Relaxed crystal structures

Mg4Pt7Ga6 (Im-3m), relaxed in r2SCAN:
{"group": "Im-3m", "cell": {"a": 8.188}, "sites": [["Mg", "8c", 0.25, 0.25, 0.25], ["Pt", "2a", 0, 0, 0], ["Pt", "12d", 0.25, 0, 0.5], ["Ga", "12e", 0.3094, 0, 0]]}

Mg4Pt3H5 (I4mm), relaxed in r2SCAN:
{"group": "I4mm", "cell": {"a": 6.33, "c": 6.721}, "sites": [["Mg", "8c", 0.2544, 0.2544, 0.25], ["Pt", "2a", 0, 0, 0.4939], ["Pt", "4b", 0, 0.5, 0.0008], ["H", "8d", 0.2423, 0, -0.0008], ["H", "2a", 0, 0, 0.2443]]}

MgPtH (P4/mmm), relaxed in r2SCAN:
{"group": "P4/mmm", "cell": {"a": 3.126, "c": 3.557}, "sites": [["Mg", "1d", 0.5, 0.5, 0.5], ["Pt", "1a", 0, 0, 0], ["H", "1b", 0, 0, 0.5]]}

Mg4Pt3H4 (I4/mmm), relaxed in r2SCAN:
{"group": "I4/mmm", "cell": {"a": 6.305, "c": 6.663}, "sites": [["Mg", "8f", 0.25, 0.25, 0.25], ["Pt", "2b", 0, 0, 0.5], ["Pt", "4c", 0, 0.5, 0], ["H", "8i", 0.2399, 0, 0]]}

Mg6Pt5H7 (C2/m), relaxed in r2SCAN:
{"group": "C2/m", "cell": {"a": 9.16, "b": 6.478, "c": 7.057, "beta": 104.2}, "sites": [["Mg", "4e", 0.25, 0.25, 0], ["Mg", "8j", 0.0762, 0.2511, 0.3317], ["Pt", "2b", 0, 0.5, 0], ["Pt", "4i", 0.1732, 0, 0.6492], ["Pt", "4i", 0.3168, 0, 0.3267], ["H", "2d", 0, 0.5, 0.5], ["H", "4i", 0.0886, 0, 0.8259], ["H", "4i", 0.1564, 0, 0.1536], ["H", "4g", 0, 0.2474, 0]]}

MgPtH2 (R-3m), relaxed in r2SCAN:
{"group": "R-3m", "cell": {"a": 9.08, "c": 5.464}, "sites": [["Mg", "9d", 0.5, 0, 0.5], ["Pt", "9e", 0.5, 0, 0], ["H", "18h", 0.0801, 0.9199, 0.1702]]}

MgPt2O4 (P42/mmc), relaxed in r2SCAN:
{"group": "P4_2/mmc", "cell": {"a": 5.515, "c": 5.687}, "sites": [["Mg", "2e", 0, 0, 0.25], ["Pt", "4k", 0.253, 0.5, 0.5], ["O", "8n", 0.2501, 0.2501, 0.25]]}

MgPt2O4 (I41/a), relaxed in r2SCAN:
{"group": "I4_1/a", "origin": 2, "cell": {"a": 5.486, "c": 10.647}, "sites": [["Mg", "4a", 0, 0.25, 0.125], ["Pt", "8d", 0, 0, 0.5], ["O", "16f", 0.1929, 0.053, 0.3443]]}

Mg2PtH (I4/mcm), relaxed in r2SCAN:
{"group": "I4/mcm", "cell": {"a": 6.496, "c": 5.391}, "sites": [["Mg", "8h", 0.1666, 0.6666, 0], ["Pt", "4a", 0, 0, 0.25], ["H", "4b", 0, 0.5, 0.25]]}

Mg4Pt2H (I-42m), relaxed in PBEsol:
{"group": "I-42m", "cell": {"a": 6.387, "c": 5.496}, "sites": [["Mg", "8i", 0.1751, 0.1751, 0.246], ["Pt", "4c", 0, 0.5, 0], ["H", "2a", 0, 0, 0]]}

Mg3Pt2H2 (I4/mmm), relaxed in r2SCAN:
{"group": "I4/mmm", "cell": {"a": 3.363, "c": 16.346}, "sites": [["Mg", "2a", 0, 0, 0], ["Mg", "4e", 0, 0, 0.1712], ["Pt", "4e", 0, 0, 0.4087], ["H", "4e", 0, 0, 0.305]]}

MgPtBe2 (Cmcm), relaxed in PBEsol:
{"group": "Cmcm", "cell": {"a": 3.951, "b": 9.393, "c": 5.96}, "sites": [["Mg", "4c", 0, 0.075, 0.25], ["Pt", "4c", 0, 0.7915, 0.25], ["Be", "8f", 0, 0.3402, 0.0654]]}

MgPt2Be2 (P4/mbm), relaxed in r2SCAN:
{"group": "P4/mbm", "cell": {"a": 6.739, "c": 2.752}, "sites": [["Mg", "2a", 0, 0, 0], ["Pt", "4h", 0.1712, 0.6712, 0.5], ["Be", "4g", 0.3786, 0.8786, 0]]}

MgPt2Be2 (P42/mnm), relaxed in PBEsol:
{"group": "P4_2/mnm", "cell": {"a": 6.636, "c": 5.535}, "sites": [["Mg", "4d", 0, 0.5, 0.25], ["Pt", "4f", 0.3427, 0.3427, 0], ["Pt", "4g", 0.1946, 0.8054, 0], ["Be", "8j", 0.1178, 0.1178, 0.2071]]}
